Relaxed structures from a DFT study of Pt(MeCp)Me3 adsorbed on 4H-SiC(0001), with one OH on each top Si atom

They can include metastable forms and reference structures, such as a clean host or a free molecule. Learned potentials proposed many of the starting structures, and made any amorphous part.

A slab (C57H40O12PtSi48), relaxed in r2SCAN+rVV10 with the first 36 atoms held:
158
Lattice="10.6518 0 0 -5.3259 9.2248 0 0 0 32" pbc="T T F"
H 0 0 5
H 5.326 0 5
H 2.663 1.538 5
H 7.989 1.538 5
H 0 3.075 5
H 5.326 3.075 5
H -2.663 4.613 5
H 2.663 4.613 5
H 0 6.15 5
H 5.326 6.15 5
H -2.663 7.688 5
H 2.663 7.688 5
C 0 0 6.098
C 5.326 0 6.098
C 2.663 1.537 6.098
C 7.989 1.537 6.098
C 0 3.075 6.098
C 5.326 3.075 6.098
C -2.663 4.612 6.098
C 2.663 4.612 6.098
C 0 6.15 6.098
C 5.326 6.15 6.098
C -2.663 7.687 6.098
C 2.663 7.687 6.098
Si 3.551 0 6.729
Si 8.877 0 6.729
Si 0.888 1.537 6.729
Si 6.213 1.537 6.729
Si -1.775 3.075 6.729
Si 3.551 3.075 6.729
Si 0.888 4.612 6.729
Si 6.213 4.612 6.729
Si -1.775 6.15 6.729
Si 3.551 6.15 6.729
Si -4.438 7.687 6.729
Si 0.888 7.687 6.729
C 3.551 0.001 8.617
C 8.877 0.001 8.617
C 0.888 1.536 8.617
C 6.214 1.536 8.617
C -1.775 3.076 8.617
C 3.551 3.076 8.617
C 0.888 4.611 8.617
C 6.214 4.611 8.617
C -1.775 6.151 8.617
C 3.551 6.151 8.617
C -4.438 7.686 8.617
C 0.888 7.686 8.617
Si 2.663 1.539 9.246
Si 7.989 1.539 9.246
Si 0 3.073 9.246
Si 5.326 3.073 9.246
Si -2.663 4.614 9.246
Si 2.663 4.614 9.246
Si 0.001 6.148 9.246
Si 5.326 6.148 9.246
Si -2.663 7.689 9.246
Si 2.663 7.689 9.247
Si -5.326 9.223 9.246
Si 0 9.223 9.246
C 2.663 1.542 11.129
C 7.989 1.542 11.129
C 0 3.07 11.129
C 5.326 3.071 11.129
C -2.663 4.617 11.129
C 2.663 4.617 11.13
C 0.001 6.145 11.13
C 5.326 6.145 11.13
C -2.663 7.691 11.128
C 2.663 7.692 11.13
C 0 9.22 11.129
C 5.326 9.22 11.13
Si 1.776 0.006 11.763
Si 7.101 0.006 11.763
Si 4.438 1.531 11.764
Si 9.765 1.53 11.765
Si 1.775 3.081 11.765
Si 7.101 3.082 11.763
Si -0.888 4.605 11.764
Si 4.438 4.606 11.764
Si -3.55 6.156 11.764
Si 1.776 6.157 11.766
Si -0.888 7.68 11.763
Si 4.439 7.681 11.765
C 1.783 0.017 13.652
C 7.105 0.018 13.654
C 4.443 1.521 13.655
C 9.769 1.519 13.657
C 1.78 3.092 13.657
C 7.105 3.093 13.654
C -0.883 4.593 13.654
C 4.443 4.596 13.654
C -3.545 6.167 13.657
C 1.781 6.169 13.661
C -0.882 7.669 13.654
C 4.444 7.67 13.658
Si 2.675 1.556 14.266
Si 7.998 1.559 14.262
Si 0.011 3.053 14.268
Si 5.337 3.056 14.264
Si -2.651 4.631 14.265
Si 2.675 4.631 14.265
Si 0.01 6.128 14.262
Si 5.338 6.129 14.266
Si -2.65 7.707 14.265
Si 2.675 7.711 14.268
Si -5.311 9.204 14.264
Si 0.011 9.204 14.26
O 2.781 1.628 15.914
O 8.108 1.629 15.907
O 0.119 2.979 15.916
O 5.441 2.992 15.911
O -2.54 4.705 15.913
O 2.783 4.705 15.915
O 0.098 6.042 15.912
O 5.437 6.044 15.915
O -2.547 7.787 15.914
O 2.78 7.802 15.917
O -5.178 9.126 15.91
O 0.11 9.124 15.909
H 1.977 1.979 16.329
H -0.672 2.61 16.338
H 4.652 2.622 16.337
H 1.979 5.049 16.333
H 7.311 5.058 16.333
H 4.66 5.623 16.315
H -0.697 5.651 16.31
H -3.344 8.166 16.318
H 2.027 8.251 16.333
H -0.694 8.766 16.318
H 7.323 1.982 16.354
H 4.686 8.778 16.354
H 0.935 7.08 17.847
H 8.92 0.516 17.911
H 5.983 1.169 17.993
H 3.746 6.74 18.032
H 7.186 2.295 18.675
H 3.422 5.195 18.822
C 6.442 1.533 18.914
C 1.115 7.21 18.903
C 9.057 0.514 18.993
C 3.539 6.27 18.994
H 9.362 1.512 19.308
H 4.511 9.025 19.273
H 5.677 1.98 19.552
H 4.402 6.41 19.645
C 2.304 6.841 19.603
H -0.831 8.032 19.651
C 0.167 7.681 19.867
Pt 1.971 9.15 19.882
H 7.956 2.285 20.918
C 2.096 7.109 20.985
C 0.766 7.622 21.145
C 7.762 1.301 21.345
H 2.809 6.924 21.774
H 8.648 0.966 21.885
H 6.919 1.375 22.034
H 0.308 7.914 22.078

A slab (C57H40O12PtSi48), relaxed in r2SCAN+rVV10 with the first 36 atoms held:
158
Lattice="10.6518 0 0 -5.3259 9.2248 0 0 0 32" pbc="T T F"
H 0 0 5
H 5.326 0 5
H 2.663 1.538 5
H 7.989 1.538 5
H 0 3.075 5
H 5.326 3.075 5
H -2.663 4.613 5
H 2.663 4.613 5
H 0 6.15 5
H 5.326 6.15 5
H -2.663 7.688 5
H 2.663 7.688 5
C 0 0 6.098
C 5.326 0 6.098
C 2.663 1.537 6.098
C 7.989 1.537 6.098
C 0 3.075 6.098
C 5.326 3.075 6.098
C -2.663 4.612 6.098
C 2.663 4.612 6.098
C 0 6.15 6.098
C 5.326 6.15 6.098
C -2.663 7.687 6.098
C 2.663 7.687 6.098
Si 3.551 0 6.729
Si 8.877 0 6.729
Si 0.888 1.537 6.729
Si 6.213 1.537 6.729
Si -1.775 3.075 6.729
Si 3.551 3.075 6.729
Si 0.888 4.612 6.729
Si 6.213 4.612 6.729
Si -1.775 6.15 6.729
Si 3.551 6.15 6.729
Si -4.438 7.687 6.729
Si 0.888 7.687 6.729
C 3.551 0.001 8.617
C 8.877 0.001 8.617
C 0.888 1.536 8.617
C 6.214 1.536 8.617
C -1.775 3.076 8.617
C 3.551 3.076 8.617
C 0.888 4.611 8.617
C 6.214 4.611 8.617
C -1.775 6.151 8.617
C 3.551 6.151 8.617
C -4.438 7.686 8.617
C 0.888 7.686 8.617
Si 2.664 1.539 9.246
Si 7.989 1.539 9.246
Si 0 3.073 9.246
Si 5.326 3.073 9.247
Si -2.663 4.614 9.246
Si 2.663 4.614 9.246
Si 0.001 6.148 9.246
Si 5.326 6.148 9.246
Si -2.663 7.689 9.246
Si 2.663 7.689 9.246
Si -5.325 9.223 9.246
Si 0.001 9.223 9.247
C 2.664 1.541 11.129
C 7.989 1.542 11.13
C 0 3.07 11.128
C 5.326 3.07 11.13
C -2.663 4.616 11.129
C 2.664 4.617 11.129
C 0.001 6.145 11.129
C 5.327 6.146 11.129
C -2.662 7.692 11.129
C 2.663 7.692 11.13
C 0.001 9.22 11.13
C 5.326 9.22 11.129
Si 1.776 0.006 11.764
Si 7.102 0.006 11.765
Si 4.439 1.531 11.765
Si 9.764 1.531 11.764
Si 1.776 3.082 11.761
Si 7.102 3.081 11.765
Si -0.887 4.606 11.764
Si 4.439 4.607 11.764
Si -3.55 6.156 11.764
Si 1.776 6.156 11.765
Si -0.887 7.68 11.764
Si 4.439 7.681 11.764
C 1.78 3.093 13.65
C 1.781 0.016 13.656
C 7.108 0.017 13.658
C 4.445 1.52 13.659
C 9.77 1.52 13.656
C 7.107 3.091 13.657
C -0.883 4.595 13.656
C 4.445 4.597 13.655
C -3.544 6.167 13.654
C 1.781 6.167 13.658
C -0.882 7.669 13.654
C 4.444 7.671 13.655
Si 2.674 1.558 14.26
Si 8.001 1.557 14.266
Si 0.013 3.055 14.259
Si 5.338 3.058 14.265
Si -2.651 4.632 14.266
Si 2.676 4.632 14.263
Si 0.012 6.129 14.268
Si 5.34 6.132 14.265
Si -2.65 7.706 14.264
Si 2.677 7.706 14.267
Si -5.313 9.205 14.266
Si 0.012 9.202 14.266
O 2.754 1.647 15.908
O 8.1 1.635 15.916
O 0.123 2.982 15.909
O 5.453 2.991 15.914
O -2.548 4.708 15.915
O 2.8 4.686 15.906
O 0.111 6.057 15.916
O 5.469 6.077 15.91
O -2.54 7.784 15.914
O 2.789 7.779 15.916
O -5.216 9.132 15.915
O 0.108 9.106 15.915
H 7.304 2.015 16.321
H 1.972 2.077 16.291
H -0.672 2.619 16.331
H 7.308 5.086 16.324
H -0.68 5.676 16.329
H -3.342 8.135 16.331
H 1.988 8.131 16.335
H -0.657 8.653 16.304
H 4.64 8.751 16.321
H 4.622 2.752 16.354
H 2.008 5.004 16.365
H 4.684 5.742 16.371
H 4.272 1.102 17.811
H 5.061 4.383 18.027
H 1.546 0.736 18.09
H 1.554 3.424 18.075
H 3.809 5.568 18.482
H 1.776 5.037 18.788
C 4.175 1.26 18.872
C 4.501 4.812 18.859
C 1.746 3.967 19.002
C 1.715 0.453 19.129
H -3.604 8.583 19.172
H 6.204 1.987 19.484
C 3.004 0.995 19.645
H 5.197 5.288 19.553
H 0.87 0.799 19.724
H 0.931 3.777 19.704
C 5.201 1.703 19.767
Pt 3.506 3.286 19.824
H 2.852 5.671 20.796
C 3.304 1.295 21.004
C 4.671 1.724 21.078
C 3.141 4.726 21.254
H 2.625 1.183 21.836
H 4.048 4.879 21.841
H 2.336 4.385 21.907
H 5.198 2.015 21.973

A slab (C57H40O12PtSi48), relaxed in r2SCAN+rVV10 with the first 36 atoms held:
158
Lattice="10.6518 0 0 -5.3259 9.2248 0 0 0 32" pbc="T T F"
H 0 0 5
H 5.326 0 5
H 2.663 1.538 5
H 7.989 1.538 5
H 0 3.075 5
H 5.326 3.075 5
H -2.663 4.613 5
H 2.663 4.613 5
H 0 6.15 5
H 5.326 6.15 5
H -2.663 7.688 5
H 2.663 7.688 5
C 0 0 6.098
C 5.326 0 6.098
C 2.663 1.537 6.098
C 7.989 1.537 6.098
C 0 3.075 6.098
C 5.326 3.075 6.098
C -2.663 4.612 6.098
C 2.663 4.612 6.098
C 0 6.15 6.098
C 5.326 6.15 6.098
C -2.663 7.687 6.098
C 2.663 7.687 6.098
Si 3.551 0 6.729
Si 8.877 0 6.729
Si 0.888 1.537 6.729
Si 6.213 1.537 6.729
Si -1.775 3.075 6.729
Si 3.551 3.075 6.729
Si 0.888 4.612 6.729
Si 6.213 4.612 6.729
Si -1.775 6.15 6.729
Si 3.551 6.15 6.729
Si -4.438 7.687 6.729
Si 0.888 7.687 6.729
C 3.551 0.001 8.617
C 8.877 0.001 8.617
C 0.888 1.536 8.617
C 6.214 1.536 8.617
C -1.775 3.076 8.617
C 3.551 3.076 8.617
C 0.888 4.611 8.617
C 6.214 4.611 8.617
C -1.775 6.151 8.617
C 3.551 6.151 8.617
C -4.438 7.686 8.617
C 0.888 7.686 8.617
Si 2.663 1.539 9.246
Si 7.989 1.539 9.246
Si 0 3.073 9.246
Si 5.326 3.073 9.246
Si -2.663 4.613 9.246
Si 2.663 4.614 9.246
Si 0 6.148 9.246
Si 5.326 6.148 9.245
Si -2.663 7.689 9.246
Si 2.663 7.689 9.246
Si -5.325 9.223 9.245
Si 0 9.223 9.246
C 2.663 1.542 11.129
C 7.989 1.541 11.13
C 0 3.07 11.13
C 5.326 3.07 11.13
C -2.663 4.616 11.13
C 2.663 4.616 11.129
C 0 6.144 11.13
C 5.326 6.145 11.128
C -2.663 7.692 11.129
C 2.663 7.691 11.128
C 0 9.219 11.13
C 5.327 9.22 11.128
Si 1.775 0.006 11.764
Si 7.102 0.005 11.764
Si 4.439 1.53 11.764
Si 9.765 1.531 11.763
Si 1.776 3.081 11.764
Si 7.101 3.08 11.765
Si -0.887 4.605 11.766
Si 4.438 4.606 11.763
Si -3.551 6.156 11.762
Si 1.775 6.155 11.764
Si -0.888 7.68 11.765
Si 4.439 7.681 11.761
C 1.78 0.017 13.656
C 7.107 0.015 13.656
C 4.444 1.519 13.655
C 9.77 1.52 13.654
C 1.781 3.092 13.656
C 7.106 3.09 13.659
C -0.882 4.594 13.659
C 4.443 4.596 13.654
C -3.546 6.167 13.653
C 1.78 6.165 13.655
C -0.883 7.668 13.657
C 4.444 7.671 13.65
Si 2.676 1.556 14.265
Si 8.001 1.555 14.264
Si 0.013 3.053 14.266
Si 5.337 3.055 14.265
Si -2.653 4.633 14.263
Si 2.676 4.631 14.266
Si 0.013 6.129 14.268
Si 5.337 6.132 14.259
Si -2.652 7.707 14.266
Si 2.676 7.704 14.263
Si 0.013 9.203 14.263
Si 5.337 9.204 14.264
O 2.783 1.631 15.913
O 8.128 1.621 15.911
O 0.11 2.962 15.916
O 5.43 2.985 15.914
O -2.563 4.726 15.912
O 2.779 4.704 15.915
O 0.125 6.051 15.915
O 5.441 6.065 15.908
O -2.556 7.782 15.915
O 2.807 7.762 15.908
O -5.218 9.128 15.914
O 0.132 9.13 15.908
H 1.99 2.005 16.328
H -0.661 2.519 16.305
H 4.626 2.631 16.326
H 1.984 5.076 16.328
H 7.298 5.127 16.307
H -0.673 5.699 16.338
H 4.633 5.725 16.324
H -3.35 8.164 16.32
H 4.643 8.733 16.317
H -0.667 8.801 16.348
H 7.322 1.903 16.37
H 2.027 8.108 16.367
H 8.497 3.421 17.86
H 5.371 1.34 17.971
H 5.815 4.294 18.037
H 8.239 0.167 18.068
H 1.451 8.541 18.628
H 6.466 5.758 18.777
C 8.317 3.343 18.922
C 2.328 9.11 18.945
C 6.129 4.738 18.984
C 5.258 1.359 19.055
H 4.623 2.198 19.35
H 4.786 0.429 19.374
C 7.222 3.943 19.612
H 5.259 4.803 19.639
H 2.933 8.486 19.605
H -0.583 2.171 19.686
Pt 7.11 1.617 19.919
C -1.494 2.712 19.893
C 7.373 3.66 20.998
H 0.718 8.64 20.963
C 8.58 2.903 21.169
C 6.417 0.346 21.388
H 6.71 3.991 21.783
H 5.611 0.836 21.938
H 7.239 0.119 22.069
H 8.973 2.538 22.105

A slab (C57H40O12PtSi48), relaxed in r2SCAN+rVV10 with the first 36 atoms held:
158
Lattice="10.6518 0 0 -5.3259 9.2248 0 0 0 32" pbc="T T F"
H 0 0 5
H 5.326 0 5
H 2.663 1.538 5
H 7.989 1.538 5
H 0 3.075 5
H 5.326 3.075 5
H -2.663 4.613 5
H 2.663 4.613 5
H 0 6.15 5
H 5.326 6.15 5
H -2.663 7.688 5
H 2.663 7.688 5
C 0 0 6.098
C 5.326 0 6.098
C 2.663 1.537 6.098
C 7.989 1.537 6.098
C 0 3.075 6.098
C 5.326 3.075 6.098
C -2.663 4.612 6.098
C 2.663 4.612 6.098
C 0 6.15 6.098
C 5.326 6.15 6.098
C -2.663 7.687 6.098
C 2.663 7.687 6.098
Si 3.551 0 6.729
Si 8.877 0 6.729
Si 0.888 1.537 6.729
Si 6.213 1.537 6.729
Si -1.775 3.075 6.729
Si 3.551 3.075 6.729
Si 0.888 4.612 6.729
Si 6.213 4.612 6.729
Si -1.775 6.15 6.729
Si 3.551 6.15 6.729
Si -4.438 7.687 6.729
Si 0.888 7.687 6.729
C 3.551 0.001 8.617
C 8.877 0.002 8.617
C 0.888 1.537 8.617
C 6.214 1.536 8.617
C -1.775 3.076 8.617
C 3.551 3.076 8.617
C 0.888 4.611 8.617
C 6.214 4.611 8.617
C -1.775 6.151 8.617
C 3.551 6.152 8.617
C -4.438 7.686 8.617
C 0.888 7.686 8.617
Si 2.663 1.539 9.245
Si 7.989 1.539 9.246
Si 0 3.074 9.246
Si 5.326 3.073 9.246
Si -2.663 4.614 9.247
Si 2.663 4.614 9.245
Si 0 6.148 9.246
Si 5.326 6.149 9.246
Si -2.663 7.689 9.246
Si 2.663 7.689 9.246
Si -5.326 9.224 9.246
Si 0 9.223 9.246
C 2.663 1.542 11.128
C 7.989 1.542 11.13
C 0 3.071 11.129
C 5.326 3.07 11.129
C -2.663 4.617 11.132
C 2.663 4.618 11.127
C 0 6.146 11.129
C 5.326 6.146 11.13
C -2.663 7.692 11.13
C 2.663 7.692 11.129
C 0 9.22 11.13
C 5.326 9.221 11.128
Si 1.775 0.007 11.762
Si 7.101 0.007 11.765
Si 4.438 1.531 11.763
Si 9.764 1.532 11.764
Si 1.776 3.082 11.762
Si 7.101 3.081 11.766
Si -0.887 4.607 11.766
Si 4.437 4.606 11.761
Si -3.55 6.157 11.766
Si 1.775 6.157 11.764
Si -0.887 7.681 11.765
Si 4.438 7.682 11.763
C 1.78 0.018 13.653
C 7.107 0.017 13.657
C 4.443 1.52 13.655
C 9.77 1.521 13.655
C 1.781 3.092 13.652
C 7.105 3.091 13.66
C -0.882 4.596 13.658
C 4.442 4.596 13.65
C -3.545 6.168 13.661
C 1.78 6.167 13.655
C -0.882 7.67 13.657
C 4.443 7.673 13.654
Si 2.674 1.558 14.262
Si 8.002 1.556 14.27
Si 0.014 3.055 14.264
Si 5.334 3.057 14.263
Si -2.651 4.63 14.265
Si 2.674 4.632 14.262
Si 0.013 6.131 14.268
Si 5.334 6.131 14.259
Si -2.651 7.71 14.265
Si 2.675 7.707 14.266
Si -5.314 9.206 14.263
Si 0.012 9.206 14.265
O 2.773 1.632 15.913
O 8.132 1.615 15.915
O 0.138 2.977 15.91
O 5.42 2.986 15.912
O -2.524 4.691 15.91
O 2.776 4.705 15.912
O 0.126 6.065 15.916
O 5.411 6.052 15.906
O -2.556 7.81 15.916
O 2.779 7.777 15.915
O -5.195 9.13 15.911
O 0.116 9.134 15.914
H 1.979 2.017 16.318
H -0.653 2.623 16.345
H 4.628 2.592 16.313
H 1.972 5.059 16.325
H -0.661 5.699 16.349
H 4.597 5.699 16.302
H 1.98 8.143 16.327
H -3.324 8.265 16.299
H -0.684 8.766 16.323
H 4.661 8.774 16.337
H 7.348 1.948 16.377
H 7.329 4.971 16.38
H 6.767 6.638 17.741
H -1.165 4.291 17.925
H 6.698 3.178 18.088
H 4.765 4.541 18.212
H 3.838 5.966 18.68
H 8.052 2.277 18.815
C 6.785 6.505 18.811
C 7.207 2.936 19.024
C -1.026 4.34 19.005
C 4.538 5.209 19.046
H -0.594 3.399 19.349
H -0.341 5.154 19.256
H -1.994 7.557 19.437
C 5.771 5.855 19.583
H 6.511 2.421 19.691
C -2.887 7.017 19.717
H 4.032 4.626 19.816
Pt 7.802 4.704 19.892
C 6.143 5.949 20.95
C -3.273 6.676 21.034
H 8.755 2.519 21.072
C 8.516 3.523 21.423
H -1.236 3.976 21.842
H 5.576 5.558 21.782
H -2.741 6.924 21.939
H 7.748 3.454 22.195
